Relaxed point defects in Li2TaNbO6 (R3)

Each is one defect in a periodic cell, named by the atoms that it adds and removes. Nearby atoms may have rearranged, and its site needn't be the most stable one. Unless it was free, the lattice is the bulk crystal's, which may come from another functional.

Li in place of one Nb atom (Li17Nb7O48Ta8, charge -2), loosely relaxed in r2SCAN:
80
Lattice="-5.1363 -8.8963 0 -10.2726 0 0 -5.1363 -2.9654 -9.2268" pbc="T T T"
Li -15.4 -11.819 -9.189
Li -12.87 -7.403 -9.172
Li -5.112 -2.929 -8.964
Ta -17.967 -10.432 -8.606
Ta -12.779 -10.374 -8.526
Ta -15.421 -5.857 -8.502
Ta -10.265 -5.92 -8.543
O -13.774 -2.847 -7.776
O -16.291 -10.573 -7.662
O -11.168 -10.452 -7.681
O -8.333 -8.852 -7.716
O -13.513 -8.821 -7.626
O -16.378 -7.307 -7.618
O -11.248 -7.254 -7.582
O -13.747 -6.104 -7.583
O -8.641 -6.13 -7.562
O -10.96 -4.4 -7.619
O -5.841 -4.439 -7.61
O -8.673 -2.811 -7.604
Li -15.395 -8.925 -6.961
Li -10.225 -8.923 -7.027
Li -12.882 -4.363 -7.043
Li -7.604 -4.37 -6.871
Li -5.385 -2.92 -6.42
Nb -7.658 -7.475 -6.292
Nb -10.25 -2.963 -6.25
Nb -12.846 -7.423 -6.228
O -9.342 -7.957 -5.394
O -14.73 -10.33 -5.295
O -16.926 -8.796 -5.313
O -11.828 -8.79 -5.314
O -14.505 -7.614 -5.291
O -7.114 -5.967 -5.27
O -12.293 -5.81 -5.305
O -9.388 -4.383 -5.309
O -7.005 -3.215 -5.27
O -11.911 -3.127 -5.295
O -4.239 -1.925 -5.093
O -4.233 -3.458 -4.989
Li -7.665 -1.519 -4.667
Li -17.871 -10.359 -4.566
Li -5.287 -6.067 -4.458
Li -10.326 -5.931 -4.512
Ta -7.733 -4.36 -4.035
Ta -15.392 -8.917 -3.906
Ta -10.277 -8.948 -3.927
Ta -12.829 -4.345 -3.938
Li -5.105 -3.027 -3.287
O -13.951 -5.687 -3.159
O -10.944 -7.448 -3.07
O -8.797 -5.837 -3.084
O -6.156 -1.424 -3.059
O -13.737 -9.086 -3.006
O -8.629 -9.102 -2.962
O -5.813 -7.38 -3.024
O -6.116 -4.671 -3.031
O -11.211 -4.617 -3.018
O -11.25 -1.336 -2.979
O -8.445 -2.954 -2.93
O -3.14 -2.923 -2.809
Li -7.731 -7.386 -2.365
Li -12.832 -7.389 -2.315
Li -10.307 -2.973 -2.254
Nb -10.185 -5.917 -1.62
Nb -5.162 -5.873 -1.618
Nb -7.69 -1.532 -1.619
Nb -2.579 -1.464 -1.534
O -12.126 -8.854 -0.766
O -14.387 -7.236 -0.781
O -11.93 -6.149 -0.826
O -6.989 -8.803 -0.668
O -9.26 -7.297 -0.707
O -6.837 -6.077 -0.724
O -9.592 -4.402 -0.678
O -11.82 -2.836 -0.654
O -9.357 -1.689 -0.661
O -4.461 -4.399 -0.643
O -6.728 -2.833 -0.618
O -4.202 -1.611 -0.569
Li -12.792 -4.525 -0.05

Li in place of one Nb atom (Li17Nb7O48Ta8), loosely relaxed in r2SCAN:
80
Lattice="-5.1363 -8.8963 0 -10.2726 0 0 -5.1363 -2.9654 -9.2268" pbc="T T T"
Li -17.958 -7.466 -9.199
Li -12.847 -7.414 -9.206
Li -5.135 -2.977 -9.13
Ta -10.249 -5.968 -8.558
Ta -17.996 -10.45 -8.54
Ta -12.779 -10.39 -8.542
Ta -15.439 -5.892 -8.524
O -11.136 -10.473 -7.786
O -5.856 -4.445 -7.673
O -13.748 -2.899 -7.691
O -16.289 -10.58 -7.627
O -8.365 -8.891 -7.624
O -13.5 -8.847 -7.634
O -16.402 -7.315 -7.621
O -11.262 -7.268 -7.605
O -8.617 -6.155 -7.604
O -13.767 -6.101 -7.602
O -10.881 -4.415 -7.639
O -8.652 -2.827 -7.594
Li -12.777 -4.452 -7.085
Li -10.273 -8.967 -6.953
Li -15.394 -8.91 -6.98
Li -7.636 -4.455 -6.945
Li -5.167 -2.91 -6.75
Nb -7.663 -7.465 -6.26
Nb -12.88 -7.426 -6.252
Nb -10.255 -2.951 -6.279
O -11.975 -3.218 -5.354
O -14.732 -10.339 -5.304
O -16.984 -8.814 -5.292
O -11.872 -8.707 -5.26
O -9.368 -7.774 -5.337
O -14.54 -7.632 -5.318
O -7.055 -5.906 -5.302
O -12.273 -5.806 -5.332
O -9.178 -4.268 -5.321
O -9.79 -10.509 -5.219
O -6.659 -3.032 -5.2
O -5.207 -2.938 -4.819
Li -12.823 -10.334 -4.552
Li -10.181 -6.005 -4.634
Li -2.622 -1.557 -4.612
Li -5.236 -6.107 -4.47
Ta -15.407 -8.946 -3.93
Ta -10.307 -8.856 -3.891
Ta -12.646 -4.454 -3.884
Ta -7.723 -4.486 -3.912
O -13.85 -5.727 -3.122
O -3.193 -2.939 -3.078
O -13.756 -9.113 -3.011
O -8.635 -9.117 -3.018
O -5.782 -7.395 -3.027
O -10.961 -7.309 -3.034
O -8.686 -5.835 -3.028
O -6.036 -4.677 -3.048
O -11.065 -4.594 -2.987
O -8.353 -2.955 -2.977
O -11.249 -1.385 -3.012
O -6.145 -1.312 -2.972
Li -5.12 -2.974 -2.526
Li -7.686 -7.462 -2.326
Li -12.857 -7.405 -2.324
Li -10.207 -2.947 -2.234
Nb -5.137 -5.937 -1.619
Nb -7.69 -1.496 -1.593
Nb -2.557 -1.509 -1.617
Nb -10.226 -5.969 -1.53
O -14.358 -7.278 -0.753
O -6.824 -6.114 -0.761
O -7.041 -8.855 -0.726
O -12.133 -8.839 -0.716
O -9.265 -7.351 -0.702
O -11.922 -6.111 -0.716
O -9.565 -4.421 -0.68
O -4.452 -4.415 -0.692
O -11.838 -2.885 -0.721
O -6.706 -2.842 -0.662
O -9.379 -1.708 -0.702
O -4.221 -1.717 -0.706
Li -5.109 -0.048 -0.003

Li in place of one Nb atom (Li17Nb7O48Ta8, charge +2), loosely relaxed in r2SCAN:
80
Lattice="-5.1363 -8.8963 0 -10.2726 0 0 -5.1363 -2.9654 -9.2268" pbc="T T T"
Li -12.822 -7.363 -9.152
Li -7.705 -7.293 -9.213
Li -10.281 -3.006 -9.187
Li -5.22 -2.953 -9.139
Ta -17.831 -10.173 -8.718
Ta -12.795 -10.357 -8.526
Ta -15.45 -5.901 -8.487
Ta -10.256 -5.927 -8.544
O -11.155 -10.467 -7.71
O -5.908 -4.418 -7.683
O -16.325 -10.554 -7.6
O -13.507 -8.829 -7.594
O -16.437 -7.299 -7.605
O -11.301 -7.219 -7.604
O -8.63 -6.176 -7.585
O -10.871 -4.381 -7.63
O -8.645 -2.819 -7.584
O -8.413 -8.965 -7.54
O -13.796 -6.116 -7.548
O -13.701 -2.977 -7.527
Li -10.316 -8.848 -7.048
Li -12.651 -4.671 -6.996
Li -15.406 -8.875 -6.915
Li -7.707 -4.501 -6.909
Li -5.801 -2.98 -6.549
Nb -7.695 -7.46 -6.205
Nb -12.867 -7.444 -6.221
Nb -10.193 -2.921 -6.248
O -13.978 -2.716 -6.222
O -14.435 -3.805 -5.608
O -14.707 -10.297 -5.283
O -16.951 -8.787 -5.272
O -11.787 -8.782 -5.296
O -9.406 -7.776 -5.293
O -14.51 -7.605 -5.274
O -12.249 -5.819 -5.302
O -9.316 -4.321 -5.271
O -11.885 -3.164 -5.281
O -7.109 -5.944 -5.232
O -6.978 -3.182 -5.232
Li -10.239 -5.929 -4.713
Li -7.65 -1.479 -4.58
Li -5.256 -6.064 -4.468
Li -12.663 -1.469 -4.444
Ta -7.681 -4.348 -3.96
Ta -15.379 -8.906 -3.902
Ta -12.729 -4.423 -3.866
Ta -10.394 -8.736 -3.815
O -8.674 -9.121 -3.07
O -13.886 -5.709 -3.088
O -3.241 -2.874 -3.084
O -13.734 -9.076 -2.972
O -5.77 -7.362 -2.999
O -8.776 -5.842 -3.036
O -6.057 -4.639 -3.001
O -11.266 -1.33 -2.995
O -6.136 -1.338 -3.039
O -11.074 -7.305 -2.904
O -11.178 -4.576 -2.923
O -8.415 -2.936 -2.898
Li -7.666 -7.456 -2.408
Li -12.97 -7.363 -2.386
Li -5.128 -2.936 -2.398
Li -10.286 -2.902 -2.236
Nb -10.076 -5.869 -1.604
Nb -5.165 -5.904 -1.592
Nb -7.731 -1.497 -1.581
Nb -2.585 -1.46 -1.61
O -7.081 -8.789 -0.737
O -14.385 -7.254 -0.681
O -6.847 -6.083 -0.717
O -11.926 -5.989 -0.673
O -4.458 -4.386 -0.679
O -11.833 -2.806 -0.704
O -6.697 -2.808 -0.659
O -4.234 -1.685 -0.692
O -12.213 -8.835 -0.607
O -9.326 -7.288 -0.639
O -9.56 -4.351 -0.649
O -9.368 -1.651 -0.619

Li in place of one Nb atom (Li17Nb7O48Ta8, charge +4, atomic moments summing to 1.6 μB), loosely relaxed in r2SCAN:
80
Lattice="-5.1363 -8.8963 0 -10.2726 0 0 -5.1363 -2.9654 -9.2268" pbc="T T T"
Li -12.766 -7.343 -9.186
Li -7.718 -7.284 -9.193
Ta -17.846 -10.194 -8.676
Ta -12.739 -10.21 -8.65
Ta -10.243 -5.932 -8.554
Ta -15.39 -6.042 -8.546
O -11.158 -10.457 -7.769
O -5.962 -4.462 -7.68
O -16.265 -10.554 -7.628
O -13.498 -8.797 -7.623
O -16.415 -7.322 -7.591
O -11.313 -7.198 -7.609
O -8.628 -6.234 -7.593
O -10.782 -4.347 -7.614
O -8.519 -2.819 -7.564
O -8.409 -8.987 -7.508
O -13.813 -6.089 -7.516
O -13.65 -2.969 -7.51
Li -10.316 -8.829 -7.026
Li -12.636 -4.634 -6.988
Li -15.373 -8.874 -6.891
Li -7.803 -4.625 -6.876
Li -5.913 -2.923 -6.577
O -3.907 -2.689 -6.27
Nb -7.698 -7.477 -6.18
Nb -12.843 -7.433 -6.189
Nb -10.301 -2.877 -6.219
O -14.453 -3.822 -5.606
O -14.702 -10.294 -5.297
O -16.949 -8.803 -5.263
O -11.774 -8.793 -5.306
O -9.4 -7.77 -5.271
O -14.492 -7.617 -5.269
O -12.219 -5.812 -5.298
O -9.215 -4.256 -5.309
O -11.898 -3.161 -5.261
O -7.139 -3.123 -5.251
O -7.11 -5.928 -5.249
Li -10.227 -5.925 -4.799
Li -12.847 -10.307 -4.527
Li -5.24 -6.049 -4.518
Li -12.691 -1.474 -4.438
Ta -15.393 -8.9 -3.897
Ta -12.722 -4.417 -3.859
Ta -7.739 -4.443 -3.856
Ta -10.399 -8.748 -3.8
O -8.684 -9.131 -3.058
O -13.878 -5.729 -3.094
O -6.033 -4.599 -3.068
O -6.15 -1.36 -3.061
O -13.74 -9.116 -2.98
O -5.765 -7.353 -3.002
O -8.778 -5.866 -3.027
O -3.224 -2.89 -3.046
O -11.269 -1.332 -2.99
O -11.091 -7.32 -2.891
O -11.164 -4.578 -2.919
O -8.416 -2.996 -2.847
Li -7.651 -7.472 -2.431
Li -12.986 -7.4 -2.404
Li -5.126 -2.922 -2.405
Li -10.292 -2.885 -2.281
Nb -10.156 -5.925 -1.596
Nb -5.096 -5.884 -1.641
Nb -7.742 -1.497 -1.565
Nb -2.584 -1.444 -1.605
O -7.079 -8.764 -0.754
O -6.85 -6.032 -0.795
O -14.383 -7.223 -0.679
O -4.449 -4.368 -0.697
O -6.679 -2.788 -0.651
O -4.225 -1.664 -0.674
O -12.241 -8.833 -0.597
O -9.343 -7.321 -0.636
O -11.925 -5.991 -0.644
O -9.549 -4.402 -0.64
O -11.826 -2.774 -0.635
O -9.371 -1.671 -0.605
Li -5.172 -8.842 -0.008
Li -5.213 -0.059 -0.023

Li in place of one Nb atom (Li17Nb7O48Ta8, charge -3, atomic moments summing to 0.8 μB), loosely relaxed in r2SCAN:
80
Lattice="-5.1363 -8.8963 0 -10.2726 0 0 -5.1363 -2.9654 -9.2268" pbc="T T T"
Li -15.392 -11.804 -9.184
Li -17.939 -7.464 -9.213
Li -12.869 -7.424 -9.172
Li -5.138 -2.946 -8.977
Ta -17.99 -10.427 -8.559
Ta -12.8 -10.375 -8.536
Ta -15.425 -5.868 -8.529
Ta -10.276 -5.918 -8.529
O -11.197 -10.517 -7.675
O -5.859 -4.432 -7.668
O -13.783 -2.85 -7.717
O -16.299 -10.569 -7.631
O -8.36 -8.872 -7.627
O -13.513 -8.829 -7.63
O -16.405 -7.295 -7.63
O -11.264 -7.267 -7.593
O -13.782 -6.106 -7.57
O -8.642 -6.117 -7.557
O -10.952 -4.408 -7.589
O -8.685 -2.812 -7.603
Li -15.392 -8.909 -6.964
Li -10.243 -9.061 -6.909
Li -13.063 -4.362 -6.812
Li -7.565 -4.299 -6.844
Li -5.162 -2.994 -6.441
Nb -7.675 -7.437 -6.264
Nb -12.83 -7.409 -6.224
Nb -10.274 -2.962 -6.235
O -14.728 -10.32 -5.295
O -9.52 -10.268 -5.259
O -16.963 -8.781 -5.294
O -11.862 -8.761 -5.278
O -9.369 -7.73 -5.321
O -14.511 -7.609 -5.293
O -12.165 -5.884 -5.277
O -7.061 -5.937 -5.269
O -9.295 -4.33 -5.297
O -11.908 -3.138 -5.275
O -14.372 -4.245 -5.17
O -6.818 -3.203 -5.189
Li -7.659 -1.515 -4.685
Li -5.141 -5.879 -4.628
Li -12.812 -1.509 -4.605
Li -10.261 -5.925 -4.522
Ta -12.917 -4.433 -3.959
Ta -7.689 -4.383 -3.989
Ta -15.401 -8.89 -3.904
Ta -10.285 -8.883 -3.897
Li -5.162 -3.054 -3.858
O -8.74 -5.825 -3.052
O -6.119 -1.405 -3.066
O -13.747 -9.085 -2.991
O -10.996 -7.358 -3.033
O -5.802 -7.381 -2.992
O -13.829 -5.796 -2.96
O -6.058 -4.668 -3.007
O -11.185 -4.618 -2.999
O -3.234 -2.87 -3.006
O -11.263 -1.327 -2.99
O -8.651 -9.037 -2.924
O -8.413 -2.945 -2.945
Li -12.836 -7.399 -2.277
Li -7.72 -7.364 -2.304
Li -10.306 -2.974 -2.299
Nb -10.251 -5.873 -1.64
Nb -5.129 -5.879 -1.6
Nb -7.676 -1.527 -1.621
Nb -2.612 -1.487 -1.593
O -12.131 -8.853 -0.739
O -7.04 -8.841 -0.688
O -14.408 -7.267 -0.702
O -9.283 -7.258 -0.707
O -11.932 -6.134 -0.721
O -6.822 -6.102 -0.715
O -9.582 -4.371 -0.685
O -11.852 -2.849 -0.699
O -9.352 -1.678 -0.68
O -4.447 -4.414 -0.598
O -6.741 -2.836 -0.604
O -4.22 -1.638 -0.587

Li in place of one Nb atom (Li17Nb7O48Ta8, charge -1, atomic moments summing to 0.8 μB), loosely relaxed in r2SCAN:
80
Lattice="-5.1363 -8.8963 0 -10.2726 0 0 -5.1363 -2.9654 -9.2268" pbc="T T T"
Li -15.397 -11.832 -9.196
Li -12.815 -7.382 -9.206
Li -5.102 -2.915 -8.975
Ta -17.957 -10.41 -8.591
Ta -10.265 -5.902 -8.554
Ta -12.808 -10.366 -8.535
Ta -15.437 -5.858 -8.502
O -13.767 -2.831 -7.771
O -11.186 -10.452 -7.699
O -8.364 -8.851 -7.682
O -5.9 -4.43 -7.667
O -16.295 -10.567 -7.642
O -13.52 -8.82 -7.626
O -16.396 -7.292 -7.615
O -11.291 -7.236 -7.634
O -8.649 -6.129 -7.586
O -10.952 -4.384 -7.647
O -8.689 -2.818 -7.623
O -13.773 -6.06 -7.542
Li -10.277 -8.868 -7.094
Li -15.405 -8.919 -6.983
Li -12.868 -4.342 -7.026
Li -7.669 -4.398 -6.885
Li -5.577 -2.967 -6.502
Nb -7.671 -7.471 -6.28
Nb -12.863 -7.397 -6.253
Nb -10.254 -2.962 -6.244
O -9.384 -7.878 -5.37
O -14.734 -10.323 -5.3
O -16.962 -8.809 -5.314
O -11.817 -8.778 -5.328
O -14.517 -7.607 -5.306
O -7.111 -5.963 -5.269
O -12.241 -5.84 -5.284
O -9.371 -4.371 -5.313
O -11.925 -3.172 -5.295
O -7.024 -3.226 -5.302
O -4.246 -2.402 -5.257
O -4.199 -3.752 -5.166
Li -7.654 -1.527 -4.686
Li -10.218 -5.935 -4.565
Li -5.253 -6.002 -4.495
Li -12.769 -1.526 -4.521
Ta -7.695 -4.35 -4.015
Ta -15.398 -8.902 -3.935
Ta -10.367 -8.795 -3.885
Ta -12.741 -4.416 -3.879
O -8.669 -9.152 -3.067
O -8.788 -5.827 -3.062
O -13.879 -5.734 -3.11
O -6.128 -1.385 -3.093
O -13.748 -9.067 -3.014
O -5.811 -7.369 -3.039
O -11.015 -7.339 -3.022
O -11.142 -4.575 -2.966
O -6.056 -4.647 -3.044
O -11.262 -1.334 -3.007
O -8.418 -2.927 -2.948
O -3.174 -2.939 -2.91
Li -7.737 -7.391 -2.391
Li -5.124 -2.974 -2.42
Li -12.884 -7.347 -2.274
Li -10.262 -2.929 -2.263
Nb -10.157 -5.87 -1.578
Nb -5.171 -5.901 -1.628
Nb -7.715 -1.487 -1.635
Nb -2.553 -1.465 -1.586
O -12.127 -8.826 -0.771
O -14.382 -7.234 -0.769
O -11.902 -6.104 -0.773
O -7.03 -8.803 -0.712
O -9.263 -7.305 -0.716
O -6.839 -6.082 -0.732
O -4.478 -4.376 -0.695
O -11.821 -2.836 -0.695
O -6.689 -2.81 -0.699
O -9.356 -1.676 -0.668
O -4.221 -1.653 -0.665
O -9.543 -4.37 -0.641
Li -12.82 -4.504 -0.038

Li in place of one Nb atom (Li17Nb7O48Ta8, charge +1, atomic moments summing to 0.9 μB), loosely relaxed in r2SCAN:
80
Lattice="-5.1363 -8.8963 0 -10.2726 0 0 -5.1363 -2.9654 -9.2268" pbc="T T T"
Li -17.973 -7.449 -9.202
Li -12.831 -7.416 -9.2
Li -10.246 -3.011 -9.218
Ta -10.26 -5.962 -8.555
Ta -17.991 -10.447 -8.535
Ta -12.788 -10.385 -8.531
Ta -15.439 -5.888 -8.519
O -11.143 -10.469 -7.758
O -5.875 -4.453 -7.656
O -13.731 -2.918 -7.704
O -16.293 -10.589 -7.614
O -8.376 -8.905 -7.595
O -13.501 -8.845 -7.623
O -16.405 -7.309 -7.616
O -11.28 -7.261 -7.614
O -8.623 -6.175 -7.611
O -13.775 -6.09 -7.571
O -10.872 -4.411 -7.633
O -8.641 -2.833 -7.573
Li -12.751 -4.452 -7.08
Li -15.394 -8.916 -6.975
Li -10.303 -8.904 -7.004
Li -7.698 -4.515 -7.011
Li -5.119 -2.932 -6.929
Nb -7.662 -7.473 -6.267
Nb -12.891 -7.422 -6.256
Nb -10.248 -2.943 -6.272
O -14.733 -10.335 -5.298
O -16.981 -8.81 -5.29
O -11.839 -8.715 -5.275
O -9.37 -7.756 -5.323
O -14.535 -7.639 -5.308
O -7.054 -5.879 -5.312
O -12.254 -5.816 -5.313
O -9.17 -4.277 -5.309
O -11.968 -3.242 -5.334
O -6.56 -2.914 -5.181
O -4.609 -1.705 -5.239
O -5.222 -2.896 -4.935
Li -10.224 -5.981 -4.707
Li -12.826 -1.563 -4.555
Li -12.869 -10.249 -4.521
Li -5.237 -6.104 -4.472
Ta -15.42 -8.938 -3.924
Ta -10.33 -8.794 -3.875
Ta -7.753 -4.563 -3.884
Ta -12.625 -4.469 -3.849
O -13.849 -5.743 -3.119
O -6.028 -4.671 -3.066
O -3.215 -2.956 -3.078
O -13.761 -9.116 -3.013
O -8.648 -9.136 -3.041
O -5.796 -7.395 -3.023
O -10.978 -7.309 -2.996
O -8.691 -5.88 -2.996
O -11.052 -4.607 -2.958
O -8.317 -2.959 -3.031
O -11.268 -1.392 -3.025
O -6.138 -1.317 -3.005
Li -5.113 -2.985 -2.362
Li -7.685 -7.494 -2.297
Li -12.893 -7.41 -2.314
Li -10.197 -2.935 -2.256
Nb -5.137 -5.931 -1.625
Nb -7.679 -1.493 -1.607
Nb -2.562 -1.514 -1.619
Nb -10.242 -5.949 -1.492
O -6.819 -6.124 -0.752
O -7.052 -8.857 -0.727
O -12.134 -8.84 -0.724
O -14.359 -7.272 -0.746
O -9.275 -7.342 -0.677
O -11.932 -6.105 -0.683
O -9.549 -4.417 -0.663
O -4.46 -4.404 -0.702
O -11.836 -2.878 -0.714
O -6.697 -2.846 -0.678
O -9.37 -1.723 -0.715
O -4.231 -1.722 -0.712
Li -15.402 -8.9 -0.029

Li in place of one Nb atom (Li17Nb7O48Ta8, charge +3, atomic moments summing to 0.8 μB), loosely relaxed in r2SCAN:
80
Lattice="-5.1363 -8.8963 0 -10.2726 0 0 -5.1363 -2.9654 -9.2268" pbc="T T T"
Li -10.313 -11.791 -9.198
Li -12.775 -7.388 -9.173
Li -7.724 -7.279 -9.197
Li -10.261 -3.008 -9.173
Ta -17.84 -10.183 -8.686
Ta -15.391 -6.029 -8.554
Ta -12.791 -10.339 -8.545
Ta -10.262 -5.928 -8.541
O -11.144 -10.484 -7.762
O -5.959 -4.461 -7.662
O -16.298 -10.536 -7.609
O -13.499 -8.81 -7.609
O -16.417 -7.316 -7.601
O -11.306 -7.223 -7.603
O -8.632 -6.208 -7.585
O -10.851 -4.386 -7.605
O -8.635 -2.802 -7.606
O -8.41 -8.971 -7.522
O -13.809 -6.095 -7.527
O -13.666 -2.967 -7.519
Li -10.315 -8.866 -7.064
Li -15.382 -8.869 -6.89
Li -12.644 -4.632 -6.947
Li -7.817 -4.543 -6.891
Li -5.874 -2.947 -6.568
Nb -10.215 -2.879 -6.261
O -14.135 -2.683 -6.256
Nb -12.846 -7.452 -6.201
Nb -7.694 -7.457 -6.184
O -14.415 -3.829 -5.594
O -14.709 -10.282 -5.282
O -16.955 -8.789 -5.262
O -11.774 -8.81 -5.302
O -9.401 -7.764 -5.273
O -14.495 -7.608 -5.268
O -12.22 -5.839 -5.294
O -9.197 -4.267 -5.306
O -11.847 -3.191 -5.282
O -7.093 -5.93 -5.239
O -7.089 -3.133 -5.236
Li -10.224 -5.912 -4.789
Li -12.844 -10.324 -4.518
Li -5.234 -6.04 -4.488
Li -12.651 -1.497 -4.467
Ta -15.389 -8.898 -3.895
Ta -12.718 -4.406 -3.884
Ta -7.747 -4.434 -3.852
Ta -10.398 -8.748 -3.811
O -8.677 -9.12 -3.056
O -13.887 -5.696 -3.105
O -6.044 -4.599 -3.054
O -3.214 -2.87 -3.069
O -6.139 -1.359 -3.051
O -13.736 -9.102 -2.97
O -5.767 -7.347 -3.004
O -8.784 -5.876 -3.041
O -11.264 -1.328 -2.99
O -11.099 -7.325 -2.898
O -11.162 -4.574 -2.924
O -8.417 -2.979 -2.854
Li -7.655 -7.456 -2.384
Li -12.995 -7.366 -2.408
Li -5.114 -2.941 -2.392
Li -10.289 -2.889 -2.264
Nb -10.157 -5.914 -1.601
Nb -5.142 -5.892 -1.609
Nb -7.726 -1.486 -1.554
Nb -2.595 -1.435 -1.618
O -7.076 -8.777 -0.753
O -6.839 -6.075 -0.757
O -9.329 -7.293 -0.673
O -14.362 -7.23 -0.693
O -9.539 -4.386 -0.653
O -4.458 -4.373 -0.691
O -6.692 -2.807 -0.652
O -4.225 -1.684 -0.681
O -12.202 -8.835 -0.593
O -11.926 -5.977 -0.65
O -11.815 -2.77 -0.638
O -9.366 -1.655 -0.596
